Relaxed structures: Pm-3m TmAu(110) on F-43m CuBr(110)

4 cells of TmAu(110) on 3 of CuBr(110), with [001] along [1-1-2]; the film is strained by −1.9% and −1.9% in the plane and +2.0% along its normal. The learned potential PET-MAD placed the film on the substrate, for up to three pairs of terminations. DFT then relaxed up to 6 Å on each side of the interface, with the rest of the substrate held and the rest of the film rigid, and the same atoms of each slab alone.

The interface (20 Au, 36 Br, 36 Cu and 20 Tm atoms), relaxed in r2SCAN+rVV10:
112
Lattice="3.9765 5.6236 0 -7.953 5.6236 0 0 0 48" pbc="T T F"
Br -3.954 3.847 6.554
Br 0.022 3.847 6.554
Br -3.954 9.471 6.554
Cu -1.964 3.304 7.819
Cu 2.013 3.304 7.819
Cu -1.964 8.927 7.819
Cu -3.959 5.019 8.597
Cu 0.018 5.019 8.597
Cu -3.959 10.642 8.597
Br -5.949 6.626 8.698
Br -1.973 6.626 8.698
Br 2.004 6.626 8.698
Cu -1.984 2.685 10.378
Cu -5.96 8.309 10.378
Cu -1.983 8.309 10.378
Br -3.971 4.041 10.801
Br 0.005 4.041 10.801
Br -3.971 9.665 10.801
Cu 0 0 12.632
Br -1.988 1.406 12.632
Cu -3.977 5.624 12.632
Cu 0 5.624 12.632
Br -5.965 7.029 12.632
Br -1.988 7.029 12.632
Cu -1.988 2.812 14.62
Cu 1.988 2.812 14.62
Br -3.976 4.218 14.62
Br 0 4.218 14.62
Cu -1.988 8.435 14.62
Br -3.977 9.841 14.62
Cu 0 0 16.608
Br -1.988 1.406 16.608
Cu -3.977 5.624 16.608
Cu 0 5.624 16.608
Br -5.965 7.029 16.608
Br -1.988 7.029 16.608
Cu -1.988 2.812 18.596
Cu 1.988 2.812 18.596
Br -3.976 4.218 18.596
Br 0 4.218 18.596
Cu -1.988 8.435 18.596
Br -3.977 9.841 18.596
Cu 0 0 20.585
Br -1.988 1.406 20.585
Cu -3.977 5.624 20.585
Cu 0 5.624 20.585
Br -5.965 7.029 20.585
Br -1.988 7.029 20.585
Cu -1.988 2.812 22.573
Cu 1.988 2.812 22.573
Br -3.976 4.218 22.573
Br 0 4.218 22.573
Cu -1.988 8.435 22.573
Br -3.977 9.841 22.573
Br -1.937 6.79 24.4
Br -6.171 6.914 24.474
Br -2.054 1.594 24.632
Cu -4.162 5.643 24.563
Cu 0.458 5.377 24.704
Cu 3.411 5.406 24.681
Cu -1.691 8.989 25.245
Cu 1.975 3.469 25.529
Br -3.832 4.237 26.48
Br -3.771 9.562 26.466
Br -0.138 4.006 26.565
Br 2.056 6.621 28.214
Br -6.216 6.992 28.282
Br -1.502 7.079 28.349
Cu -2.228 3.512 28.715
Cu -4.441 4.807 28.76
Cu -2.826 9.276 28.823
Cu 0.052 4.51 28.949
Tm -0.173 0.181 30.277
Tm -2.256 5.681 30.628
Tm -0.064 8.337 30.597
Tm -5.871 8.428 30.581
Au -0.974 3.038 30.987
Au -5.131 5.513 31.102
Au 0.941 5.513 31.12
Au -3.104 8.667 31.205
Au 0.862 1.313 32.823
Au -1.123 6.966 33.065
Tm -2.037 1.491 33.314
Au -2.906 4.32 33.309
Au 3.026 4.374 33.269
Tm -5.936 4.221 33.433
Tm 0.05 4.197 33.374
Tm -4.103 7.088 33.359
Tm 0.001 0.062 35.784
Tm -3.975 2.874 35.784
Au -0.993 2.874 35.784
Tm 1.989 2.874 35.784
Au -4.969 5.686 35.784
Tm -1.987 5.686 35.784
Au 0.995 5.686 35.784
Au -2.981 8.498 35.784
Tm -1.989 1.467 38.357
Tm -5.965 4.278 38.357
Tm -0.001 4.278 38.357
Tm -3.977 7.09 38.357
Au 0.996 1.468 38.636
Au -2.981 4.28 38.636
Au 2.984 4.28 38.636
Au -0.993 7.092 38.636
Au -0.998 2.876 40.781
Au -4.975 5.688 40.781
Au 0.99 5.688 40.781
Au -2.986 8.499 40.781
Tm -0.004 0.064 41.153
Tm -3.981 2.876 41.153
Tm 1.984 2.876 41.153
Tm -1.993 5.688 41.153

The strained slab of Pm-3m TmAu(110) alone (20 Au and 20 Tm atoms), relaxed in r2SCAN+rVV10:
40
Lattice="3.9765 5.6236 0 -7.953 5.6236 0 0 0 24" pbc="T T F"
Tm -2.052 5.657 6.945
Tm 3.913 5.657 6.945
Tm 1.947 2.828 6.977
Tm -0.041 8.452 6.977
Au -1.036 2.852 7.215
Au -5.035 5.633 7.215
Au 0.929 5.633 7.214
Au -3.024 8.475 7.214
Au 0.889 1.349 9.438
Au -2.976 4.318 9.431
Au 2.988 4.318 9.428
Au -1.1 6.973 9.436
Tm -4.07 7.082 9.545
Tm 1.895 7.082 9.545
Tm -0.006 4.209 9.552
Tm -1.994 9.832 9.552
Au -1.044 2.832 11.989
Tm 1.939 2.832 11.989
Au -5.02 5.644 11.989
Tm -2.038 5.644 11.989
Au 0.945 5.644 11.989
Tm 3.927 5.644 11.989
Au -3.032 8.456 11.989
Tm -0.049 8.456 11.989
Tm -0.051 4.236 14.561
Tm -4.028 7.048 14.561
Tm 1.937 7.048 14.561
Tm -2.04 9.86 14.561
Au 0.945 1.426 14.84
Au -3.032 4.238 14.84
Au 2.933 4.238 14.84
Au -1.043 7.05 14.84
Au -1.049 2.834 16.985
Au -5.025 5.646 16.985
Au 0.94 5.646 16.985
Au -3.037 8.457 16.985
Tm 1.933 2.834 17.357
Tm -2.043 5.646 17.357
Tm 3.921 5.646 17.357
Tm -0.055 8.457 17.357
